Relaxed crystal structures

TbAsO4 (I41/amd), relaxed in PBE:
{"group": "I4_1/amd", "origin": 2, "cell": {"a": 7.18, "c": 6.359}, "sites": [["Tb", "4a", 0, 0.75, 0.125], ["As", "4b", 0, 0.25, 0.375], ["O", "16h", 0, 0.0696, 0.1994]]}

CaAs2O6 (P-31m), relaxed in PBE:
{"group": "P-31m", "cell": {"a": 4.908, "c": 5.152}, "sites": [["Ca", "1a", 0, 0, 0], ["As", "2d", "1/3", "2/3", 0.5], ["O", "6k", 0.3773, 0, 0.2966]]}

ScAsO4 (I41/amd), relaxed in PBE:
{"group": "I4_1/amd", "origin": 2, "cell": {"a": 6.81, "c": 6.164}, "sites": [["Sc", "4a", 0, 0.75, 0.125], ["As", "4b", 0, 0.25, 0.375], ["O", "16h", 0, 0.064, 0.1893]]}

ScAsO4 (P2/c), relaxed in PBE:
{"group": "P2/c", "cell": {"a": 4.712, "b": 5.458, "c": 4.986, "beta": 94.79}, "sites": [["Sc", "2f", 0.5, 0.6779, 0.25], ["As", "2e", 0, 0.158, 0.25], ["O", "4g", 0.2128, 0.9009, 0.4497], ["O", "4g", 0.2522, 0.3745, 0.3928]]}

Zr2AsO2 (P63/mmc), relaxed in PBE:
{"group": "P6_3/mmc", "cell": {"a": 3.703, "c": 12.735}, "sites": [["Zr", "4f", "1/3", "2/3", 0.394], ["O", "4f", "1/3", "2/3", 0.5674], ["As", "2b", 0, 0, 0.25]]}

Al4O3(AsO4)2 (P-1), relaxed in PBE:
{"group": "P-1", "cell": {"a": 6.251, "b": 6.525, "c": 4.861, "alpha": 105.98, "beta": 97.54, "gamma": 109.15}, "sites": [["Al", "2i", 0.7531, 0.0273, 0.0995], ["Al", "2i", 0.3732, 0.7578, 0.3448], ["As", "2i", 0.187, 0.3956, 0.6621], ["O", "1a", 0, 0, 0], ["O", "2i", 0.4735, 0.0434, 0.259], ["O", "2i", 0.284, 0.4731, 0.3861], ["O", "2i", 0.8988, 0.2068, 0.5262], ["O", "2i", 0.3493, 0.2549, 0.7823], ["O", "2i", 0.2075, 0.6377, 0.938]]}

AlAsO4 (P21/c), relaxed in PBE:
{"group": "P2_1/c", "cell": {"a": 5.708, "b": 4.429, "c": 5.289, "beta": 122.97}, "sites": [["Al", "2a", 0, 0, 0], ["As", "2b", 0.5, 0, 0], ["O", "4e", 0.1633, 0.3164, 0.3102], ["O", "4e", 0.6519, 0.2946, 0.3114]]}

ScAsO4 (P21/c), relaxed in PBE:
{"group": "P2_1/c", "cell": {"a": 6.231, "b": 4.624, "c": 5.411, "beta": 124.19}, "sites": [["Sc", "2a", 0, 0, 0], ["As", "2b", 0.5, 0, 0], ["O", "4e", 0.1841, 0.3377, 0.3038], ["O", "4e", 0.6374, 0.2748, 0.3226]]}

ScAsO4 (Cmmm), relaxed in PBE:
{"group": "Cmmm", "cell": {"a": 6.823, "b": 6.43, "c": 2.986}, "sites": [["Sc", "2a", 0, 0, 0], ["As", "2c", 0.5, 0, 0.5], ["O", "4g", 0.3201, 0, 0], ["O", "4j", 0, 0.2183, 0.5]]}

TaO(AsO4) (P4/n), relaxed in PBE:
{"group": "P4/n", "origin": 2, "cell": {"a": 6.74, "c": 4.009}, "sites": [["Ta", "2c", 0.25, 0.25, 0.2321], ["As", "2b", 0.25, 0.75, 0.5], ["O", "2c", 0.25, 0.25, 0.7728], ["O", "8g", 0.2858, 0.5442, 0.2641]]}

TbAsO4 (I41/a), relaxed in PBE:
{"group": "I4_1/a", "origin": 2, "cell": {"a": 5.056, "c": 11.39}, "sites": [["Tb", "4b", 0, 0.25, 0.625], ["As", "4a", 0, 0.25, 0.125], ["O", "16f", 0.1462, -0.0014, 0.2035]]}

ScAsO4 (I41/a), relaxed in PBE:
{"group": "I4_1/a", "origin": 2, "cell": {"a": 4.845, "c": 10.887}, "sites": [["Sc", "4b", 0, 0.25, 0.625], ["As", "4a", 0, 0.25, 0.125], ["O", "16f", 0.1662, -0.0098, 0.2045]]}

Mg6As2O11 (P-1), relaxed in PBE:
{"group": "P-1", "cell": {"a": 5.357, "b": 5.224, "c": 7.72, "alpha": 79.05, "beta": 91.6, "gamma": 96.74}, "sites": [["Mg", "2i", 0.9759, 0.26, 0.3988], ["Mg", "2i", 0.5829, 0.2926, 0.6543], ["Mg", "2i", 0.7195, 0.337, 0.0404], ["As", "2i", 0.1172, 0.1963, 0.7838], ["O", "1a", 0, 0, 0], ["O", "2i", 0.2451, 0.4267, 0.5577], ["O", "2i", 0.404, 0.3487, 0.8812], ["O", "2i", 0.8606, 0.0648, 0.6493], ["O", "2i", 0.9351, 0.4595, 0.8182], ["O", "2i", 0.3022, 0.9437, 0.7396]]}

Mg5As2O10 (P-1), relaxed in PBE:
{"group": "P-1", "cell": {"a": 5.223, "b": 6.001, "c": 6.582, "alpha": 74.98, "beta": 82.52, "gamma": 105.19}, "sites": [["Mg", "1c", 0, 0.5, 0], ["Mg", "2i", 0.8142, 0.0944, 0.3871], ["Mg", "2i", 0.3875, 0.7798, 0.2256], ["As", "2i", 0.5937, 0.7018, 0.7845], ["O", "2i", 0.6578, 0.6156, 0.0949], ["O", "2i", 0.8457, 0.0031, 0.7067], ["O", "2i", 0.4976, 0.7623, 0.5257], ["O", "2i", 0.3327, 0.8311, 0.8929], ["O", "2i", 0.8637, 0.5736, 0.7215]]}
